Relaxed crystal structures

KZnSb (P4/nmm), relaxed in PBE:
{"group": "P4/nmm", "origin": 2, "cell": {"a": 4.682, "c": 8.148}, "sites": [["K", "2c", 0.25, 0.25, 0.6638], ["Zn", "2a", 0.75, 0.25, 0], ["Sb", "2c", 0.25, 0.25, 0.1927]]}

NaCdAs (P4/nmm), relaxed in PBE:
{"group": "P4/nmm", "origin": 2, "cell": {"a": 4.452, "c": 7.354}, "sites": [["Na", "2c", 0.25, 0.25, 0.6454], ["Cd", "2a", 0.75, 0.25, 0], ["As", "2c", 0.25, 0.25, 0.2348]]}

KCdAs (P4/nmm), relaxed in PBE:
{"group": "P4/nmm", "origin": 2, "cell": {"a": 4.612, "c": 8.024}, "sites": [["K", "2c", 0.25, 0.25, 0.6523], ["Cd", "2a", 0.75, 0.25, 0], ["As", "2c", 0.25, 0.25, 0.2064]]}

KCdBi (P4/nmm), relaxed in PBE:
{"group": "P4/nmm", "origin": 2, "cell": {"a": 4.973, "c": 8.534}, "sites": [["K", "2c", 0.25, 0.25, 0.6649], ["Cd", "2a", 0.75, 0.25, 0], ["Bi", "2c", 0.25, 0.25, 0.2146]]}

KCdSb (P4/nmm), relaxed in PBE:
{"group": "P4/nmm", "origin": 2, "cell": {"a": 4.869, "c": 8.362}, "sites": [["K", "2c", 0.25, 0.25, 0.6595], ["Cd", "2a", 0.75, 0.25, 0], ["Sb", "2c", 0.25, 0.25, 0.2106]]}

RbCdAs (P4/nmm), relaxed in PBE:
{"group": "P4/nmm", "origin": 2, "cell": {"a": 4.676, "c": 8.398}, "sites": [["Rb", "2c", 0.25, 0.25, 0.6537], ["Cd", "2a", 0.75, 0.25, 0], ["As", "2c", 0.25, 0.25, 0.1935]]}

CsCdAs (P4/nmm), relaxed in PBE:
{"group": "P4/nmm", "origin": 2, "cell": {"a": 4.714, "c": 9.008}, "sites": [["Cs", "2c", 0.25, 0.25, 0.6592], ["Cd", "2a", 0.75, 0.25, 0], ["As", "2c", 0.25, 0.25, 0.1779]]}
